Relaxed surfaces of CoO (F-43m)

Miller indices refer to the conventional cell with roughly a = 4.5 Å. A slab's termination, or an adsorbate's site, needn't be the most stable one. Unless it was free, the lattice is the bulk crystal's, which may come from another functional.

A (110) slab (16 Co and 16 O atoms), relaxed in r2SCAN:
32
Lattice="5.5364 0 0 1.9075 5.1974 0 0 0 25.1131" pbc="T T F"
O 2.763 1.815 6.978
O 6.485 4.413 6.978
Co 3.008 0.047 7.271
Co 1.194 2.646 7.271
Co 5.473 0.009 8.536
Co 3.659 2.608 8.536
O 5.506 1.971 8.582
O 3.691 4.57 8.582
Co 2.745 0.017 10.188
O 2.77 1.965 10.177
Co 6.467 2.616 10.188
O 6.492 4.563 10.177
Co 5.511 0.012 11.762
O 5.535 1.961 11.765
Co 3.696 2.61 11.762
O 3.72 4.56 11.765
O 2.767 1.961 13.348
O 6.489 4.56 13.348
Co 2.742 0.012 13.351
Co 6.464 2.61 13.351
Co 5.513 0.017 14.926
O 5.539 1.965 14.936
Co 3.699 2.616 14.926
O 3.724 4.563 14.936
O 2.738 1.971 16.531
O 6.46 4.57 16.531
Co 2.705 0.009 16.578
Co 6.427 2.608 16.578
Co 0.24 0.047 17.842
Co 3.962 2.646 17.842
O 5.531 1.815 18.135
O 3.716 4.413 18.135

A (331) slab (40 Co and 40 O atoms), relaxed in r2SCAN with the first 32 atoms held:
80
Lattice="6.3389 0 0 0 13.9822 0 0 0 23.5381" pbc="T T F"
Co 1.585 5.554 10.097
Co 4.754 5.554 10.097
Co 0 12.545 10.097
Co 3.169 12.545 10.097
O 0 6.66 10.354
O 3.169 6.66 10.354
O 1.585 13.651 10.354
O 4.754 13.651 10.354
Co 0 2.984 11.126
Co 3.169 2.984 11.126
Co 1.585 9.975 11.126
Co 4.754 9.975 11.126
O 1.585 4.09 11.383
O 4.754 4.09 11.383
O 0 11.081 11.383
O 3.169 11.081 11.383
Co 1.585 0.415 12.155
Co 4.754 0.415 12.155
Co 0 7.406 12.155
Co 3.169 7.406 12.155
O 0 1.52 12.412
O 3.169 1.52 12.412
O 1.585 8.511 12.412
O 4.754 8.511 12.412
Co 1.585 4.836 13.184
Co 4.754 4.836 13.184
Co 0 11.827 13.184
Co 3.169 11.827 13.184
O 0 5.941 13.441
O 3.169 5.941 13.441
O 1.585 12.932 13.441
O 4.754 12.932 13.441
O 1.755 0.369 7.179
O 4.925 0.369 7.179
O 2.999 7.361 7.179
O 6.169 7.361 7.179
Co 1.387 6.512 7.3
Co 4.556 6.512 7.3
Co 0.198 13.504 7.3
Co 3.368 13.504 7.3
O 1.539 4.831 8.19
O 4.708 4.831 8.19
O 0.046 11.822 8.19
O 3.215 11.822 8.19
Co 3.074 3.766 8.359
Co 6.244 3.766 8.359
Co 1.68 10.758 8.359
Co 4.849 10.758 8.359
Co 1.695 1.075 9.007
Co 4.865 1.075 9.007
Co 3.059 8.066 9.007
Co 6.228 8.066 9.007
O 0.103 2.189 9.317
O 3.273 2.189 9.317
O 1.481 9.18 9.317
O 4.651 9.18 9.317
Co 3.16 2.21 14.263
Co 6.33 2.21 14.263
Co 1.594 9.201 14.263
Co 4.764 9.201 14.263
O 1.582 3.34 14.466
O 4.751 3.34 14.466
O 0.003 10.331 14.466
O 3.172 10.331 14.466
Co 3.114 6.72 15.293
Co 6.284 6.72 15.293
Co 1.64 13.711 15.293
Co 4.809 13.711 15.293
O 0.045 0.716 15.394
O 3.214 0.716 15.394
O 1.54 7.707 15.394
O 4.709 7.707 15.394
Co 1.389 4.41 16.056
Co 4.559 4.41 16.056
Co 0.195 11.401 16.056
Co 3.365 11.401 16.056
O 2.978 5.157 16.469
O 6.148 5.157 16.469
O 1.776 12.148 16.469
O 4.945 12.148 16.469
